Relaxed crystal structures

Hf3AlO (Cmcm), relaxed in PBEsol:
{"group": "Cmcm", "cell": {"a": 3.276, "b": 11.258, "c": 8.79}, "sites": [["Hf", "4c", 0, 0.0415, 0.25], ["Hf", "8f", 0, 0.3646, 0.044], ["Al", "4c", 0, 0.7429, 0.25], ["O", "4a", 0, 0, 0]]}
